Relaxed structures: Fm-3m ScSb(100) on P63/m Nb3Te4(10-10)

9 cells of ScSb(100) on 4 of Nb3Te4(10-10), with [02-1] along [1-216]; the film is strained by +4.8% and −3.5% in the plane and +0.1% along its normal. The learned potential PET-MAD placed the film on the substrate, for up to three pairs of terminations. DFT then relaxed up to 6 Å on each side of the interface, with the rest of the substrate held and the rest of the film rigid, and the same atoms of each slab alone.

The interface (48 Nb, 36 Sb, 36 Sc and 64 Te atoms), relaxed in r2SCAN+rVV10:
184
Lattice="7.2964 10.7519 0 -7.2964 10.7519 0 0 0 43.2" pbc="T T F"
Te -0.909 1.991 7.444
Te -4.557 12.743 7.444
Te -0.909 12.743 7.444
Te 2.739 12.743 7.444
Te -2.735 5.29 7.76
Te 0.913 5.29 7.76
Te -2.735 16.043 7.76
Te 0.913 16.043 7.76
Te -2.735 9.3 7.948
Te 0.913 9.3 7.948
Te 4.561 9.3 7.948
Te 0.913 20.052 7.948
Nb -4.559 7.308 8.68
Nb -0.911 7.309 8.68
Nb 2.737 7.309 8.68
Nb -0.911 18.061 8.68
Nb 0.913 1.357 9.412
Nb -2.736 12.109 9.412
Nb 0.913 12.109 9.412
Nb 4.561 12.109 9.412
Nb -0.913 3.821 9.525
Nb -4.561 14.573 9.525
Nb -0.913 14.573 9.525
Nb 2.736 14.573 9.525
Nb -2.738 8.433 10.641
Nb 0.91 8.433 10.641
Nb 4.558 8.433 10.641
Nb 0.91 19.185 10.641
Te -4.559 10.644 11.08
Te -0.911 10.644 11.08
Te 2.737 10.644 11.08
Te 6.386 10.644 11.08
Te -0.914 6.372 11.238
Te 2.734 6.372 11.238
Te -0.914 17.124 11.238
Te 2.734 17.124 11.238
Te 0.913 3.154 11.526
Te -2.735 13.905 11.526
Te 0.913 13.905 11.526
Te 4.561 13.905 11.526
Nb -6.384 11.419 13.225
Nb -2.736 11.419 13.225
Nb 0.912 11.419 13.225
Nb 4.56 11.419 13.225
Te -2.736 8.653 13.566
Te 0.912 8.653 13.566
Te 4.56 8.653 13.566
Te 0.912 19.405 13.566
Te -0.912 2.099 14.769
Te -4.56 12.851 14.769
Te -0.912 12.851 14.769
Te 2.736 12.851 14.769
Nb -4.56 10.085 15.11
Nb -0.912 10.085 15.11
Nb 2.736 10.085 15.11
Nb 6.384 10.085 15.11
Te -4.56 7.535 16.705
Te -0.912 7.535 16.705
Te 2.736 7.535 16.705
Te -0.912 18.287 16.705
Te -2.736 4.258 17.306
Te 0.912 4.258 17.306
Te -6.384 10.752 17.271
Te -2.736 10.752 17.271
Te 0.912 10.752 17.271
Te 4.56 10.752 17.271
Te -2.736 15.01 17.306
Te 0.912 15.01 17.306
Nb -0.912 2.205 17.774
Nb -4.56 12.957 17.774
Nb -0.912 12.957 17.774
Nb 2.736 12.957 17.774
Nb -2.736 6.914 18.717
Nb 0.912 6.914 18.717
Nb 4.56 6.914 18.717
Nb 0.912 17.666 18.717
Nb -4.56 9.214 18.929
Nb -0.912 9.214 18.929
Nb 2.736 9.214 18.929
Nb -0.912 19.966 18.929
Nb 0.904 3.169 19.885
Nb -2.731 13.919 19.881
Nb 0.931 13.932 19.886
Nb 4.549 13.929 19.871
Te -0.914 5.358 20.345
Te 2.729 11.869 20.347
Te 6.37 11.87 20.338
Te 2.72 16.119 20.347
Te 2.753 5.346 20.379
Te -4.554 11.874 20.35
Te -0.894 11.887 20.369
Te -0.919 16.133 20.424
Te -2.726 8.617 20.924
Te 0.914 8.574 20.949
Te 4.549 8.595 20.94
Te 0.904 19.374 20.92
Nb 0.914 5.916 22.48
Nb -2.778 6.041 22.454
Nb 0.972 16.858 22.51
Nb -2.815 16.828 22.614
Te 4.544 14.024 22.881
Te 0.816 3.118 22.968
Te -2.746 14.033 22.97
Te 1.062 14.102 23.139
Te -4.53 7.723 23.788
Te -0.914 7.405 23.977
Te -0.89 18.337 24.015
Te 2.603 7.421 24.096
Nb -0.895 15.606 24.298
Nb -0.925 4.659 24.428
Nb 2.547 4.663 24.41
Nb 2.976 15.764 24.455
Sb 4.741 14.268 26.541
Sb -4.092 13.059 26.58
Sb 0.8 5.624 26.664
Sb 1.555 11.674 26.694
Sb -0.058 21.309 26.671
Sc -2.024 6.552 26.833
Sb -1.692 9.46 26.797
Sb 2.379 17.557 26.832
Sc 0.379 2.699 26.861
Sc 1.216 8.781 26.881
Sc -4.529 9.96 26.89
Sc -0.448 18.343 26.922
Sb 4.075 8.329 26.959
Sc 4.415 11.199 26.996
Sc -1.292 12.287 26.991
Sc 1.841 14.595 26.975
Sb -0.911 15.3 27.001
Sc -3.622 16.141 27.058
Sc 0.758 5.748 29.704
Sc -1.682 9.364 29.735
Sc 1.56 11.737 29.712
Sc -4.132 12.977 29.661
Sc 4.808 14.181 29.704
Sc 2.388 17.681 29.748
Sc -0.045 21.313 29.692
Sb 0.333 2.789 29.766
Sb -2.054 6.379 29.755
Sc 4 8.188 29.803
Sb 1.149 8.74 29.784
Sb -4.522 9.956 29.766
Sb 4.41 11.207 29.823
Sb -1.289 12.361 29.826
Sb 1.98 14.703 29.839
Sc -0.854 15.348 29.83
Sb -0.439 18.329 29.825
Sb -3.705 15.941 29.868
Sc 0.351 2.79 32.744
Sb 0.756 5.778 32.653
Sc -2.081 6.374 32.744
Sb 3.999 8.167 32.653
Sc 1.162 8.763 32.744
Sb -1.676 9.362 32.653
Sc -4.513 9.958 32.744
Sc 4.405 11.153 32.744
Sb 1.567 11.751 32.653
Sc -1.27 12.347 32.744
Sb -4.108 12.946 32.653
Sb 4.81 14.14 32.653
Sc 1.973 14.737 32.744
Sb -0.865 15.335 32.653
Sc -3.702 15.931 32.744
Sb 2.377 17.724 32.653
Sc -0.459 18.321 32.744
Sb -0.055 21.308 32.653
Sc 0.757 5.784 35.471
Sc 4 8.173 35.471
Sc -1.675 9.368 35.471
Sc 1.568 11.757 35.471
Sc -4.107 12.952 35.471
Sc 4.811 14.146 35.471
Sc -0.864 15.341 35.471
Sc 2.379 17.73 35.471
Sc -0.053 21.314 35.471
Sb 0.354 2.795 35.765
Sb -2.078 6.379 35.765
Sb 1.164 8.768 35.765
Sb -4.51 9.963 35.765
Sb 4.407 11.157 35.765
Sb -1.268 12.352 35.765
Sb 1.975 14.741 35.765
Sb -3.7 15.936 35.765
Sb -0.457 18.325 35.765

The strained slab of Fm-3m ScSb(100) alone (36 Sb and 36 Sc atoms), relaxed in r2SCAN+rVV10:
72
Lattice="7.2964 10.7519 0 -7.2964 10.7519 0 0 0 22.4" pbc="T T F"
Sb 0.747 5.779 6.69
Sb 3.99 8.168 6.69
Sb -1.685 9.363 6.69
Sb 1.557 11.752 6.69
Sb -4.118 12.947 6.69
Sb 4.8 14.142 6.69
Sb -0.875 15.336 6.69
Sb 2.368 17.726 6.69
Sb -0.064 21.31 6.69
Sc 0.341 2.793 6.967
Sc -2.091 6.377 6.967
Sc 1.152 8.766 6.967
Sc -4.523 9.961 6.967
Sc 4.395 11.155 6.967
Sc -1.28 12.35 6.967
Sc 1.963 14.739 6.967
Sc -3.712 15.934 6.967
Sc -0.469 18.323 6.967
Sc 0.745 5.777 9.682
Sc 3.988 8.166 9.682
Sc -1.687 9.361 9.682
Sc 1.556 11.75 9.682
Sc -4.119 12.944 9.682
Sc 4.799 14.139 9.682
Sc -0.877 15.334 9.682
Sc 2.366 17.723 9.682
Sc -0.066 21.307 9.682
Sb 0.34 2.79 9.805
Sb -2.093 6.374 9.805
Sb 1.15 8.763 9.805
Sb -4.525 9.958 9.805
Sb 4.393 11.153 9.805
Sb -1.282 12.347 9.805
Sb 1.961 14.737 9.805
Sb -3.714 15.931 9.805
Sb -0.471 18.321 9.805
Sb 0.741 5.773 12.63
Sb 3.984 8.162 12.63
Sb -1.691 9.357 12.63
Sb 1.552 11.746 12.63
Sb -4.123 12.941 12.63
Sb 4.795 14.136 12.63
Sb -0.88 15.33 12.63
Sb 2.363 17.72 12.63
Sb -0.069 21.303 12.63
Sc 0.337 2.785 12.721
Sc -2.095 6.369 12.721
Sc 1.147 8.758 12.721
Sc -4.528 9.953 12.721
Sc 4.39 11.148 12.721
Sc -1.285 12.342 12.721
Sc 1.958 14.732 12.721
Sc -3.717 15.926 12.721
Sc -0.474 18.316 12.721
Sc 0.743 5.779 15.449
Sc 3.986 8.168 15.449
Sc -1.689 9.363 15.449
Sc 1.553 11.752 15.449
Sc -4.122 12.947 15.449
Sc 4.796 14.141 15.449
Sc -0.879 15.336 15.449
Sc 2.364 17.725 15.449
Sc -0.068 21.309 15.449
Sb 0.339 2.79 15.743
Sb -2.093 6.374 15.743
Sb 1.15 8.763 15.743
Sb -4.525 9.958 15.743
Sb 4.393 11.152 15.743
Sb -1.282 12.347 15.743
Sb 1.96 14.736 15.743
Sb -3.714 15.931 15.743
Sb -0.472 18.32 15.743

The interface (48 Nb, 36 Sb, 36 Sc and 64 Te atoms), relaxed in r2SCAN+rVV10:
184
Lattice="7.2964 10.7519 0 -7.2964 10.7519 0 0 0 43.2" pbc="T T F"
Te 0.914 3.239 7.313
Nb -2.736 5.915 7.309
Nb 0.912 5.915 7.309
Te -2.735 13.991 7.313
Te 0.914 13.991 7.313
Te 4.562 13.991 7.313
Nb -2.736 16.667 7.309
Nb 0.912 16.667 7.309
Te -4.562 7.57 8.574
Te -0.914 7.57 8.574
Te 2.735 7.57 8.574
Te -0.914 18.322 8.574
Nb -0.909 4.706 8.947
Nb 2.739 4.706 8.947
Nb -0.909 15.458 8.947
Nb 2.739 15.458 8.947
Te -0.913 2.136 10.577
Te -4.562 12.887 10.577
Te -0.913 12.887 10.577
Te 2.735 12.887 10.577
Te -2.735 5.372 11.139
Te 0.914 5.372 11.139
Te -2.734 16.123 11.139
Te 0.914 16.123 11.139
Te -6.384 9.61 11.154
Te -2.736 9.61 11.154
Te 0.913 9.61 11.154
Te 4.561 9.61 11.154
Nb -4.562 7.571 11.637
Nb -0.913 7.571 11.637
Nb 2.735 7.571 11.637
Nb -0.914 18.323 11.637
Nb 0.912 1.538 12.585
Nb -2.736 12.29 12.585
Nb 0.912 12.29 12.585
Nb 4.56 12.29 12.585
Nb -0.912 3.838 12.797
Nb -4.56 14.59 12.797
Nb -0.912 14.59 12.797
Nb 2.736 14.59 12.797
Nb -2.736 8.547 13.739
Nb 0.912 8.547 13.739
Nb 4.56 8.547 13.739
Nb 0.912 19.299 13.739
Te -0.912 6.494 14.208
Te 2.736 6.494 14.208
Te -4.56 10.752 14.242
Te -0.912 10.752 14.242
Te 2.736 10.752 14.242
Te 6.384 10.752 14.242
Te -0.912 17.245 14.208
Te 2.736 17.245 14.208
Te 0.912 3.217 14.809
Te -2.736 13.969 14.809
Te 0.912 13.969 14.809
Te 4.56 13.969 14.809
Nb -6.384 11.419 16.404
Nb -2.736 11.419 16.404
Nb 0.912 11.419 16.404
Nb 4.56 11.419 16.404
Te -2.736 8.653 16.745
Te 0.912 8.653 16.745
Te 4.56 8.653 16.745
Te 0.912 19.405 16.745
Te -0.912 2.099 17.948
Te -4.56 12.851 17.948
Te -0.912 12.851 17.948
Te 2.736 12.851 17.948
Nb -4.56 10.085 18.289
Nb -0.912 10.085 18.289
Nb 2.736 10.085 18.289
Nb 6.384 10.085 18.289
Te 2.712 7.58 19.936
Te -0.899 18.344 19.943
Te -4.551 7.594 20.002
Te -0.931 7.628 20.071
Te 0.903 4.404 20.334
Te -2.738 15.109 20.323
Te 0.9 15.114 20.314
Te -2.731 4.411 20.374
Te -6.371 10.847 20.41
Te 4.577 10.822 20.44
Te 0.883 10.85 20.428
Te -2.745 10.812 20.497
Nb 2.755 13.079 20.843
Nb -0.917 2.332 20.877
Nb -0.924 13.05 20.896
Nb -4.577 13.073 20.862
Nb 4.548 6.869 21.912
Nb 0.946 6.921 22.015
Nb 2.645 9.356 22.044
Nb 0.896 17.593 21.952
Nb -2.781 6.928 22.063
Nb -0.763 20.095 22.079
Nb -4.681 9.322 22.15
Nb -0.848 9.386 22.207
Nb 0.886 3.386 22.874
Nb -2.768 14.079 22.868
Nb 0.91 14.106 22.863
Nb 4.592 14.09 22.903
Te 2.739 12.086 23.448
Te -0.878 1.323 23.522
Te -4.631 12.098 23.507
Te -0.899 12.113 23.647
Te -0.975 16.158 23.633
Te 2.782 5.406 23.689
Te -0.92 5.477 23.813
Te 2.736 16.075 23.758
Te 4.572 8.766 23.885
Te 1.001 8.681 24.141
Te -2.796 8.819 24.108
Te 0.854 19.257 24.134
Sb -1.663 3.248 26.93
Sb -3.258 12.881 26.923
Sb 1.588 5.667 27.039
Sc -1.212 6.214 27.032
Sb -4.044 6.888 27.038
Sb 4.854 8.03 27.028
Sb -6.481 10.547 27.031
Sb 2.411 11.638 26.981
Sb 0.015 15.248 26.977
Sc -2.857 15.829 27.047
Sc 1.948 8.672 27.102
Sb -0.836 9.281 27.114
Sc -3.626 9.846 27.066
Sc -0.423 12.279 27.073
Sc 2.814 14.69 27.051
Sc 0.435 18.303 27.079
Sc 1.196 2.706 27.21
Sc 5.252 11.06 27.169
Sc -1.661 3.319 29.917
Sc -6.502 10.47 29.947
Sc 2.403 11.668 29.932
Sc -3.255 12.877 29.915
Sc -0.014 15.242 29.928
Sb 1.191 2.713 30.045
Sc 1.595 5.697 29.954
Sb -1.244 6.285 29.985
Sc -4.074 6.897 29.953
Sc 4.846 8.079 29.98
Sb 2.013 8.675 30.014
Sc -0.834 9.276 29.979
Sb -3.666 9.888 29.997
Sb 5.243 11.068 30.025
Sb -0.429 12.27 29.991
Sb 2.815 14.657 29.983
Sb -2.852 15.855 29.977
Sb 0.383 18.241 29.997
Sb -1.642 3.308 32.859
Sb 1.601 5.698 32.859
Sb -4.074 6.892 32.859
Sb 4.844 8.087 32.859
Sb -0.831 9.282 32.859
Sb -6.506 10.476 32.859
Sb 2.412 11.671 32.859
Sb -3.263 12.866 32.859
Sb -0.021 15.255 32.859
Sc 1.196 2.71 32.95
Sc -1.236 6.294 32.95
Sc 2.007 8.683 32.95
Sc -3.668 9.878 32.95
Sc 5.25 11.072 32.95
Sc -0.425 12.267 32.95
Sc 2.817 14.656 32.95
Sc -2.857 15.851 32.95
Sc 0.385 18.241 32.95
Sc -1.641 3.314 35.678
Sc 1.602 5.704 35.678
Sc -4.073 6.898 35.678
Sc 4.845 8.093 35.678
Sc -0.83 9.287 35.678
Sc -6.505 10.482 35.678
Sc 2.413 11.677 35.678
Sc -3.262 12.871 35.678
Sc -0.019 15.261 35.678
Sb 1.199 2.715 35.972
Sb -1.234 6.298 35.972
Sb 2.009 8.688 35.972
Sb -3.666 9.883 35.972
Sb 5.252 11.077 35.972
Sb -0.423 12.272 35.972
Sb 2.82 14.661 35.972
Sb -2.855 15.856 35.972
Sb 0.388 18.245 35.972
